Relaxed surfaces of K2SnSe3 (P21/c)

Miller indices refer to the conventional cell with roughly a = 7.9 Å, b = 18.1 Å, c = 6.6 Å, beta = 113.0°. A slab's termination, or an adsorbate's site, needn't be the most stable one. Unless it was free, the lattice is the bulk crystal's, which may come from another functional.

A (100) slab (16 K, 24 Se and 8 Sn atoms), relaxed in r2SCAN:
48
Lattice="6.634 0 0 0 17.9357 0 0 0 29.1785" pbc="T T F"
Se 0.043 11.747 8.541
K 3.363 11.696 8.545
K 0.046 15.207 8.545
Se 3.36 15.157 8.541
K 3.524 0.528 9.464
K 0.207 8.439 9.464
Se 0.171 1.044 9.668
Se 3.488 7.924 9.668
Se 3.064 3.558 10.514
Se 6.381 5.41 10.514
Sn 6.427 12.053 11.007
Sn 3.11 14.85 11.007
Sn 0.583 3.036 11.113
Sn 3.9 5.931 11.113
Se 3.984 12.547 11.763
Se 0.667 14.356 11.763
Se 0.239 10.071 12.425
Se 3.556 16.832 12.425
K 3.487 9.469 12.653
K 0.17 17.434 12.653
Se 0.271 2.651 13.57
Se 3.588 6.317 13.57
K 3.585 2.997 13.978
K 0.268 5.971 13.978
K 0.223 11.965 15.201
K 3.54 14.938 15.201
Se 3.538 11.619 15.608
Se 0.221 15.285 15.608
K 0.321 0.501 16.526
K 3.638 8.467 16.526
Se 3.57 1.103 16.754
Se 0.253 7.864 16.754
Se 6.458 3.58 17.416
Se 3.141 5.388 17.416
Sn 3.226 12.004 18.066
Sn 6.543 14.899 18.066
Sn 4.015 3.085 18.172
Sn 0.698 5.883 18.172
Se 0.744 12.525 18.664
Se 4.061 14.378 18.664
Se 3.638 10.012 19.51
Se 0.321 16.891 19.51
K 0.285 9.496 19.715
K 3.602 17.407 19.715
K 0.445 2.728 20.634
Se 3.766 2.779 20.637
Se 0.449 6.189 20.637
K 3.762 6.239 20.634

A (010) slab (8 K, 12 Se and 4 Sn atoms), relaxed in r2SCAN with the first 12 atoms held:
24
Lattice="6.634 0 0 -3.0712 7.182 0 0 0 32.3501" pbc="T T F"
Se 3.149 3.351 12.659
Sn 0.642 3.923 13.103
K 3.618 6.809 13.135
Se 0.301 6.349 13.581
Se 0.157 2.355 14.971
K 3.518 2 15.602
K 0.045 5.182 16.748
Se 3.406 4.827 17.379
Se 3.262 0.834 18.769
K -0.056 0.373 19.215
Sn 2.921 3.259 19.247
Se 0.413 3.831 19.691
K 0.189 1.788 7.998
Se 3.471 2.398 8.374
Se 3.598 6.393 9.889
Sn 3.922 3.962 10.256
K 0.297 6.898 10.325
Se -0.186 3.423 10.706
Se 3.749 3.759 21.645
K 3.265 0.284 22.025
Sn -0.36 3.22 22.094
Se -0.035 0.789 22.461
Se 0.092 4.784 23.976
K 3.374 5.394 24.352

A (110) slab (16 K, 24 Se and 8 Sn atoms), relaxed in r2SCAN with the first 26 atoms held:
48
Lattice="6.634 0 0 -3.0712 19.3202 0 0 0 32.61" pbc="T T F"
Se 0.402 10.753 12.272
Se 3.652 13.907 13.671
Se 3.395 8.977 14.055
K 0.291 13.453 14.235
Sn 0.888 9.602 14.421
K 0.436 19.307 14.447
K 0.447 3.945 14.615
Se 0.191 0.571 14.709
Se 3.719 4.663 14.71
Se 0.078 7.179 14.775
Sn 4.205 6.98 15.471
K 3.753 16.625 15.521
Se 0.437 16.383 16.114
Se 0.546 10.947 16.496
Sn -0.15 1.03 17.139
K 3.864 10.704 17.089
Se 3.976 0.83 17.835
Se 0.335 3.346 17.9
Se 3.863 7.438 17.901
K 3.608 4.064 17.994
K 0.547 8.023 18.163
Sn 0.095 17.728 18.189
K 0.693 13.877 18.375
Se -2.412 18.353 18.555
Se 3.965 13.423 18.939
Se 0.581 16.577 20.338
K 3.466 16.551 7.922
Se 0.159 16.748 8.046
Se 3.39 13.631 9.501
K 0.086 13.669 9.557
Sn -0.11 17.602 10.361
Se 3.367 0.635 11.036
Se -2.624 17.434 11.091
K -0.018 1.201 11.461
Sn 3.133 15.055 11.547
K 3.725 11.151 11.76
Se 0.706 15.822 12.059
Se 0.278 11.508 20.551
K 3.892 16.179 20.849
K 4.073 6.808 21.149
Sn 4.484 12.275 21.063
Se 3.607 9.896 21.519
Se 0.687 7.375 21.574
Sn 1.093 9.728 22.249
K 0.897 13.661 23.053
Se 4.227 13.699 23.109
Se 0.824 10.582 24.564
K 4.151 10.779 24.688

A (11-1) slab (16 K, 24 Se and 8 Sn atoms), relaxed in r2SCAN with the first 18 atoms held:
48
Lattice="8.0172 0 0 -2.9481 18.8947 0 0 0 27.1606" pbc="T T F"
Sn 3.8 14.477 11.505
K 4.662 18.281 11.613
Se -0.722 10.843 11.974
Se 2.18 16.167 12.341
K 1.783 4.76 12.42
K -0.309 14.072 12.829
Se 3.654 9.006 13.099
Se 6.564 1.887 13.421
Sn 5.274 10.861 13.437
Sn 5.692 4.295 13.723
Se 4.401 13.269 13.739
Se -0.706 6.15 14.062
K 3.257 1.084 14.332
K 1.165 10.396 14.741
Se -2.18 17.883 14.819
Se 3.67 4.313 15.187
K 3.355 15.77 15.548
Sn 7.166 0.679 15.655
Se 3.576 3.925 7.742
Se 4.745 8.036 8.502
K 0.088 3.366 8.832
Se 5.871 0.869 9.124
Sn 3.404 6.104 9.076
K 5.971 12.441 9.256
Sn 4.163 2.473 9.833
Se 1.081 6.458 9.815
Se 2.82 12.809 9.928
K 0.528 17.484 9.927
K 2.262 9.658 10.213
Se -2.097 15.442 10.52
Se 2.13 1.673 11.01
Se 5.047 4.642 11.092
K 6.369 7.747 11.332
K 4.597 7.409 15.828
Se 5.918 10.514 16.069
Se 0.818 13.483 16.15
Se 2.097 18.609 16.641
K 0.687 5.498 16.948
Se 0.128 2.347 17.233
K -0.528 16.567 17.233
Se 1.867 8.698 17.346
Sn -1.215 12.683 17.328
K 4.994 2.715 17.905
Se 5.094 14.288 18.037
Sn -0.456 9.052 18.085
K 2.86 11.791 18.328
Se 6.22 7.12 18.658
Se -0.628 11.231 19.418
